Relaxed surfaces of Cs2PbCl6 (Fm-3m)

Miller indices refer to the conventional cell with roughly a = 10.4 Å. A slab's termination, or an adsorbate's site, needn't be the most stable one. Unless it was free, the lattice is the bulk crystal's, which may come from another functional.

A (111) slab (18 Cl, 6 Cs and 3 Pb atoms), relaxed in r2SCAN+rVV10:
27
Lattice="7.3286 0 0 -3.6643 6.3467 0 0 0 31.3394" pbc="T T F"
Cl 0 2.101 8.217
Cl -1.845 5.296 8.217
Cl 1.845 5.296 8.217
Cs 3.664 2.116 8.313
Pb 0 0 9.636
Cl 1.787 1.031 11.141
Cl 5.542 1.031 11.141
Cl 3.664 4.284 11.141
Cs 0 4.231 11.198
Cs 0 0 14.165
Cl -1.799 3.193 14.203
Cl 1.799 3.193 14.203
Cl 0 6.308 14.203
Pb 0 4.231 15.67
Cl 0 2.154 17.136
Cl -1.799 5.27 17.136
Cl 1.799 5.27 17.136
Cs 3.664 2.116 17.175
Cs 0 4.231 20.142
Cl 1.878 1.084 20.198
Cl 5.451 1.084 20.198
Cl 3.664 4.179 20.198
Pb 3.664 2.116 21.704
Cs 0 0 23.027
Cl 3.664 0.015 23.122
Cl 1.845 3.166 23.122
Cl 5.484 3.166 23.122

A (331) slab (30 Cl, 10 Cs and 5 Pb atoms), relaxed in r2SCAN+rVV10:
45
Lattice="7.3286 0 0 3.6643 15.9723 0 0 0 29.3907" pbc="T T F"
Cl 1.858 1.288 8.21
Cl 5.471 1.288 8.21
Cs 3.664 4.166 9.434
Cl 7.329 4.178 9.378
Pb 7.329 1.679 9.854
Cl 3.664 15.189 10.541
Cl 1.846 7.163 10.561
Cl 5.483 7.163 10.561
Cs 7.329 15.305 10.582
Cl 1.771 2.105 11.684
Cl 5.558 2.105 11.684
Cs 7.329 9.982 11.848
Cl 3.664 10.076 11.767
Pb 3.664 7.585 12.271
Cs 7.329 5.024 12.917
Cl 3.664 5.111 12.884
Cl 5.541 13.031 12.934
Cl 9.116 13.031 12.934
Cs 7.329 0.04 14.062
Cl 1.877 7.972 14.059
Cl 5.451 7.972 14.059
Cl 7.329 15.923 14.109
Pb 7.329 13.45 14.695
Cl 1.787 2.956 15.332
Cl 5.541 2.956 15.332
Cs 3.664 10.889 15.329
Cl 7.329 10.977 15.282
Cl 7.328 5.817 16.507
Cs 3.664 5.904 16.474
Cl 5.541 13.87 16.457
Cl 9.116 13.87 16.457
Pb 7.328 3.344 17.12
Cs 3.664 0.946 17.543
Cl 7.328 0.852 17.624
Cl 5.435 8.824 17.707
Cl 9.222 8.824 17.707
Cl 1.818 3.766 18.83
Cl 5.51 3.766 18.83
Cs 7.329 11.595 18.808
Cl 3.664 11.711 18.849
Pb 3.664 9.249 19.537
Cl 3.664 6.75 20.013
Cs 7.329 6.763 19.956
Cl 5.522 9.64 21.181
Cl 9.135 9.64 21.181

A (110) slab (18 Cl, 6 Cs and 3 Pb atoms), relaxed in r2SCAN+rVV10:
27
Lattice="7.3286 0 0 0 10.3642 0 0 0 27.3043" pbc="T T F"
Cl 1.858 0 8.212
Cl 5.471 0 8.212
Pb 0 0 9.901
Cl 0 2.548 10.012
Cl 0 7.817 10.012
Cs 3.664 2.461 10.079
Cs 3.664 7.903 10.079
Cl 1.77 0 11.783
Cl 5.559 0 11.783
Cl 1.876 5.182 11.842
Cl 5.453 5.182 11.842
Cs 0 2.548 13.652
Cl 3.664 2.641 13.652
Pb 3.664 5.182 13.652
Cl 3.664 7.723 13.652
Cs 0 7.816 13.652
Cl 1.77 0 15.522
Cl 5.559 0 15.522
Cl 1.876 5.182 15.462
Cl 5.453 5.182 15.462
Cs 3.664 2.461 17.225
Cs 3.664 7.903 17.225
Cl 0 2.548 17.292
Cl 0 7.817 17.292
Pb 0 0 17.403
Cl 1.858 0 19.092
Cl 5.471 0 19.092

A (211) slab (30 Cl, 10 Cs and 5 Pb atoms), relaxed in r2SCAN+rVV10 with the first 18 atoms held:
45
Lattice="7.3286 0 0 0 17.9513 0 0 0 27.9959" pbc="T T F"
Cs 3.664 7.48 12.421
Pb 3.664 11.968 12.421
Cl 0 16.483 12.382
Cs 3.664 16.455 12.421
Cl 0 7.452 12.461
Cl 1.798 4.516 13.499
Cl 5.531 4.516 13.499
Cl 1.866 13.435 13.459
Cl 5.462 13.435 13.459
Cs 0 1.496 14.537
Pb 0 5.984 14.537
Cs 0 10.472 14.537
Cl 3.664 10.5 14.497
Cl 3.664 1.468 14.576
Cl 1.798 7.452 15.575
Cl 5.531 7.452 15.575
Cl 1.866 16.483 15.614
Cl 5.462 16.483 15.614
Cl 0 1.654 8.302
Cs 3.664 1.858 8.567
Cl 1.819 16.591 9.261
Cl 5.51 16.591 9.261
Cl 3.664 4.876 9.981
Pb 0 0.042 10.312
Cs 0 4.544 10.422
Cs 0 13.531 10.412
Cl 3.664 13.487 10.373
Cl 1.773 1.496 11.423
Cl 5.556 1.496 11.423
Cl 1.845 10.524 11.403
Cl 5.484 10.524 11.403
Cl 0 13.568 16.524
Cl 0 4.47 16.588
Cs 3.664 4.496 16.559
Cs 3.664 13.456 16.648
Pb 3.664 0.014 16.674
Cl 1.853 1.47 17.68
Cl 5.475 1.47 17.68
Cl 1.743 10.546 17.848
Cl 5.586 10.546 17.848
Pb 0 12.156 18.562
Cl 3.664 16.439 18.712
Cs 0 16.502 18.68
Cl 1.738 13.425 19.812
Cl 5.59 13.425 19.812

A (111) slab (24 Cl, 8 Cs and 4 Pb atoms), relaxed in r2SCAN+rVV10 with the first 10 atoms held:
36
Lattice="7.3286 0 0 -3.6643 6.3467 0 0 0 37.3232" pbc="T T F"
Pb 0 4.231 15.67
Cl 0 2.155 17.138
Cl -1.798 5.269 17.138
Cl 1.798 5.269 17.138
Cs 3.664 2.116 17.166
Cl 1.866 1.078 20.186
Cl 5.462 1.078 20.186
Cs 0 4.231 20.158
Cl 3.664 4.192 20.186
Pb 3.664 2.116 21.653
Cl 0 2.101 8.217
Cl -1.845 5.296 8.217
Cl 1.845 5.296 8.217
Cs 3.664 2.116 8.313
Pb 0 0 9.636
Cl 1.787 1.031 11.141
Cl 5.542 1.031 11.141
Cl 3.664 4.284 11.141
Cs 0 4.231 11.198
Cs 0 0 14.165
Cl -1.799 3.193 14.203
Cl 1.799 3.193 14.203
Cl 0 6.308 14.203
Cl 3.664 0.038 23.12
Cl 1.865 3.154 23.12
Cl 5.463 3.154 23.12
Cs 0 0 23.159
Cs 3.664 2.116 26.125
Cl 0 2.063 26.182
Cl -1.878 5.315 26.182
Cl 1.878 5.315 26.182
Pb 0 0 27.687
Cs 0 4.231 29.011
Cl 1.819 1.05 29.106
Cl 5.509 1.05 29.106
Cl 3.664 4.246 29.106
